Relaxed structures from a DFT study of one Co atom on free-standing pristine monolayer 1H-WSe2

They can include metastable forms and reference structures, such as a clean host or a free molecule. Learned potentials proposed many of the starting structures, and made any amorphous part.

A slab (CoSe54W27, net moment 3 μB), relaxed in r2SCAN+rVV10:
82
Lattice="14.8463 8.5715 0 -14.8463 8.5715 0 0 0 17" pbc="T T F"
Se -6.606 3.814 6.342
Se -3.3 3.802 6.342
Se -4.952 6.664 6.334
Se -1.649 6.665 6.333
Se 1.649 6.66 6.338
Se 4.948 6.668 6.333
Se 8.249 6.667 6.333
Se -6.603 9.526 6.342
Se -3.301 9.523 6.333
Se 0.003 9.523 6.34
Se 3.294 9.525 6.342
Se 6.599 9.527 6.334
Se 9.904 9.527 6.343
Se -8.247 12.378 6.34
Se -4.944 12.384 6.338
Se -1.641 0.947 6.362
Se 0.002 3.799 6.353
Se 3.299 3.803 6.351
Se -11.578 6.683 6.425
Se -8.261 6.672 6.352
Se -13.191 9.505 6.403
Se -9.899 9.524 6.358
Se -1.644 12.384 6.351
Se 1.649 12.381 6.358
Se 4.938 12.389 6.352
Se -3.289 15.241 6.352
Se 0.019 15.242 6.405
W -3.297 1.904 8.019
W -0.011 1.908 8.037
W -8.252 4.764 8.016
W -4.95 4.762 8.004
W -1.655 4.767 8.004
W 1.65 4.763 8.014
W 4.955 4.769 8.004
W 8.25 4.763 8.002
W -9.88 7.647 8.036
W -6.593 7.619 8.005
W -3.301 7.618 7.998
W -0.001 7.616 8.002
W 3.299 7.617 8.002
W 6.598 7.62 7.998
W 9.89 7.62 8.004
W 13.188 7.628 8.037
W -11.523 10.485 8.037
W -8.247 10.481 8.017
W -4.948 10.477 8.002
W -1.654 10.466 8.004
W 1.646 10.472 8.017
W 4.951 10.471 8.005
W 8.247 10.477 8.004
W -3.3 13.332 8.014
W 0.005 13.306 8.037
W 3.283 13.303 8.036
W -13.226 7.637 8.091
Se -1.658 0.957 9.705
Se -6.596 3.808 9.672
Se -3.303 3.815 9.674
Se -0.013 3.833 9.68
Se 3.314 3.838 9.682
Se 6.604 3.82 9.673
Se -8.223 6.669 9.683
Se -4.944 6.666 9.668
Se -1.654 6.671 9.668
Se 1.649 6.671 9.672
Se 4.952 6.673 9.668
Se 8.242 6.667 9.668
Se 11.52 6.665 9.68
Se -9.88 9.537 9.707
Se -6.59 9.525 9.672
Se -3.304 9.517 9.668
Se -0.006 9.513 9.673
Se 3.303 9.515 9.672
Se 6.601 9.519 9.669
Se 9.89 9.524 9.674
Se -4.953 12.378 9.672
Se -1.667 12.353 9.682
Se 1.646 12.358 9.707
Se 4.959 12.358 9.683
Se 1.664 1.093 9.785
Se -11.443 6.605 9.772
Se -0.115 15.154 9.784
Co -13.236 7.641 10.668

A slab (CoSe54W27, net moment 1 μB), relaxed in r2SCAN+rVV10:
82
Lattice="14.8463 8.5715 0 -14.8463 8.5715 0 0 0 17" pbc="T T F"
Se -1.651 0.953 5.977
Se 1.649 0.952 5.977
Se -6.603 3.811 5.978
Se -3.304 3.809 5.977
Se -0.001 3.809 5.977
Se 3.302 3.809 5.977
Se 6.6 3.811 5.978
Se -11.549 6.667 5.978
Se -8.252 6.669 5.98
Se -4.951 6.668 5.978
Se -1.651 6.663 5.98
Se 1.649 6.663 5.98
Se 4.949 6.668 5.978
Se 8.25 6.669 5.98
Se 11.546 6.667 5.977
Se -9.897 9.528 5.977
Se -6.598 9.525 5.978
Se -3.3 9.522 5.978
Se -0.001 9.52 5.978
Se 3.298 9.522 5.978
Se 6.596 9.525 5.978
Se 9.895 9.528 5.977
Se -4.946 12.382 5.98
Se -1.648 12.378 5.977
Se 1.646 12.378 5.977
Se 4.944 12.382 5.98
Se -0.001 15.238 5.977
W -3.306 1.908 7.639
W -0.001 1.906 7.643
W 3.303 1.908 7.638
W -8.252 4.763 7.644
W -4.953 4.764 7.644
W -1.652 4.757 7.645
W 1.65 4.757 7.645
W 4.951 4.764 7.644
W 8.249 4.763 7.644
W -13.197 7.618 7.643
W -9.902 7.623 7.645
W -6.6 7.62 7.644
W -3.301 7.618 7.644
W -0.001 7.616 7.644
W 3.299 7.618 7.644
W 6.598 7.62 7.644
W 9.9 7.623 7.645
W 13.194 7.618 7.643
W -8.246 10.478 7.644
W -4.948 10.476 7.644
W -1.651 10.473 7.644
W 1.649 10.473 7.644
W 4.947 10.476 7.644
W 8.244 10.478 7.644
W -3.295 13.334 7.645
W -0.001 13.327 7.638
W 3.293 13.334 7.646
Se -1.631 0.941 9.327
Se 1.629 0.941 9.327
Se -6.603 3.811 9.31
Se -3.305 3.81 9.311
Se -0.001 3.809 9.315
Se 3.303 3.81 9.311
Se 6.6 3.811 9.31
Se -11.549 6.667 9.315
Se -8.251 6.669 9.31
Se -4.951 6.668 9.311
Se -1.652 6.664 9.309
Se 1.649 6.664 9.31
Se 4.949 6.668 9.311
Se 8.249 6.669 9.309
Se 11.547 6.667 9.315
Se -9.896 9.528 9.311
Se -6.598 9.525 9.311
Se -3.301 9.522 9.311
Se -0.001 9.52 9.31
Se 3.298 9.522 9.311
Se 6.596 9.524 9.311
Se 9.894 9.528 9.311
Se -4.947 12.382 9.309
Se -1.648 12.377 9.311
Se 1.646 12.377 9.311
Se 4.945 12.382 9.31
Se -0.001 15.261 9.327
Co 14.843 8.572 11.023

A slab (CoSe54W27, net moment 1 μB), relaxed in r2SCAN+rVV10:
82
Lattice="14.8463 8.5715 0 -14.8463 8.5715 0 0 0 17" pbc="T T F"
Se -6.578 3.801 6.34
Se 4.967 6.648 6.343
Se -8.235 6.659 6.338
Se -4.932 6.653 6.341
Se 8.273 6.659 6.34
Se -6.58 9.513 6.333
Se -3.279 9.513 6.333
Se 0.019 9.505 6.34
Se 3.315 9.511 6.333
Se 6.617 9.511 6.333
Se -8.233 12.373 6.341
Se -4.93 12.373 6.333
Se -1.625 12.374 6.343
Se 1.664 12.372 6.341
Se 4.967 12.37 6.333
Se -1.61 0.959 6.416
Se -3.282 3.799 6.358
Se 0.014 3.771 6.416
Se 3.313 3.793 6.361
Se -1.631 6.646 6.351
Se 1.666 6.642 6.353
Se -11.535 6.661 6.353
Se -13.193 9.521 6.402
Se -9.887 9.515 6.353
Se 9.924 9.518 6.351
Se -3.27 15.235 6.353
Se 0.02 15.234 6.361
W -3.302 1.919 8.036
W 4.969 4.748 8.019
W -8.232 4.752 8.002
W -4.935 4.753 8.017
W -1.664 4.756 8.036
W 1.691 4.751 8.036
W -9.876 7.606 8.015
W -6.582 7.609 8.002
W -3.286 7.614 8.005
W 0.017 7.606 8.015
W 3.321 7.612 8.005
W 6.618 7.608 8.003
W 9.917 7.61 8.015
W -11.515 10.473 8.039
W -8.22 10.467 8.005
W -4.929 10.466 7.998
W -1.631 10.464 8.003
W 1.668 10.463 8.003
W 4.967 10.464 7.998
W 8.258 10.466 8.005
W -6.578 13.323 8.003
W -3.283 13.317 8.005
W 0.022 13.322 8.019
W 3.321 13.313 8.005
W -1.62 16.16 8.035
W 1.667 16.164 8.039
W 0.04 1.881 8.091
Se -3.303 3.811 9.707
Se 3.331 3.804 9.707
Se -8.225 6.653 9.672
Se -4.937 6.665 9.673
Se -1.647 6.68 9.683
Se 1.681 6.676 9.681
Se 4.972 6.661 9.673
Se 8.264 6.654 9.672
Se -9.848 9.511 9.682
Se -6.572 9.513 9.668
Se -3.284 9.519 9.668
Se 0.018 9.516 9.672
Se 3.32 9.517 9.668
Se 6.61 9.512 9.668
Se 9.887 9.514 9.683
Se -8.22 12.37 9.674
Se -4.932 12.366 9.668
Se -1.634 12.363 9.673
Se 1.673 12.361 9.674
Se 4.97 12.363 9.668
Se 8.255 12.371 9.673
Se -3.292 15.205 9.681
Se 0.02 15.212 9.707
Se 3.335 15.201 9.682
Se 0.006 3.926 9.777
Se -13.05 9.439 9.793
Se 13.098 9.459 9.776
Co 0.052 1.873 10.667

A slab (CoSe54W27, net moment 3 μB), relaxed in r2SCAN+rVV10:
82
Lattice="14.8463 8.5715 0 -14.8463 8.5715 0 0 0 17" pbc="T T F"
Se -6.59 3.807 6.715
Se -0.001 3.849 6.733
Se 6.587 3.807 6.715
Se -8.25 6.666 6.726
Se -4.945 6.664 6.706
Se -1.65 6.669 6.732
Se 1.647 6.669 6.733
Se 4.943 6.664 6.706
Se 8.248 6.666 6.726
Se -6.602 9.52 6.701
Se -3.297 9.528 6.705
Se -0.001 9.532 6.72
Se 3.295 9.528 6.705
Se 6.6 9.52 6.701
Se -4.952 12.378 6.721
Se 4.949 12.378 6.721
Se -3.324 15.222 6.738
Se 3.321 15.222 6.738
Se -3.282 3.803 6.759
Se 3.28 3.803 6.759
Se -9.919 9.52 6.757
Se 9.916 9.52 6.757
Se -1.644 12.396 6.76
Se 1.642 12.396 6.76
Se -0.001 15.258 6.926
Se -1.619 0.938 6.962
Se 1.616 0.938 6.962
W -4.95 4.776 8.39
W -1.642 4.792 8.431
W 1.639 4.792 8.431
W 4.947 4.776 8.39
W 8.235 4.753 8.383
W -9.883 7.596 8.423
W -6.587 7.62 8.374
W -3.31 7.632 8.378
W -0.001 7.637 8.391
W 3.307 7.632 8.378
W 6.585 7.62 8.374
W 9.88 7.596 8.423
W -8.233 10.471 8.383
W -4.955 10.464 8.373
W -1.66 10.467 8.391
W 1.658 10.467 8.391
W 4.952 10.464 8.373
W 8.23 10.471 8.383
W -3.332 13.322 8.421
W 3.33 13.322 8.421
W 6.609 13.324 8.383
W -3.356 1.945 8.461
W 3.353 1.945 8.461
W -0.001 13.286 8.461
W -0.001 2.131 8.581
W -1.812 16.057 8.564
W 1.809 16.057 8.564
Co -0.001 0.092 9.568
Se 6.597 3.807 10.049
Se -4.951 6.681 10.049
Se 4.948 6.681 10.049
Se -6.588 9.515 10.045
Se -3.314 9.522 10.049
Se 3.312 9.522 10.049
Se 6.586 9.515 10.045
Se 8.247 12.379 10.049
Se -3.328 3.869 10.093
Se 3.326 3.869 10.093
Se -8.204 6.651 10.055
Se -1.665 6.719 10.062
Se 1.663 6.719 10.062
Se 8.201 6.651 10.055
Se -9.826 9.52 10.081
Se -0.001 9.529 10.057
Se 9.824 9.52 10.081
Se -4.987 12.344 10.056
Se -1.685 12.332 10.086
Se 1.682 12.332 10.086
Se 4.985 12.344 10.056
Se -0.001 3.982 10.2
Se -3.442 15.145 10.18
Se 3.439 15.145 10.18
Se -12.94 9.575 10.299
Se 12.937 9.575 10.299
Se -0.002 15.053 10.278
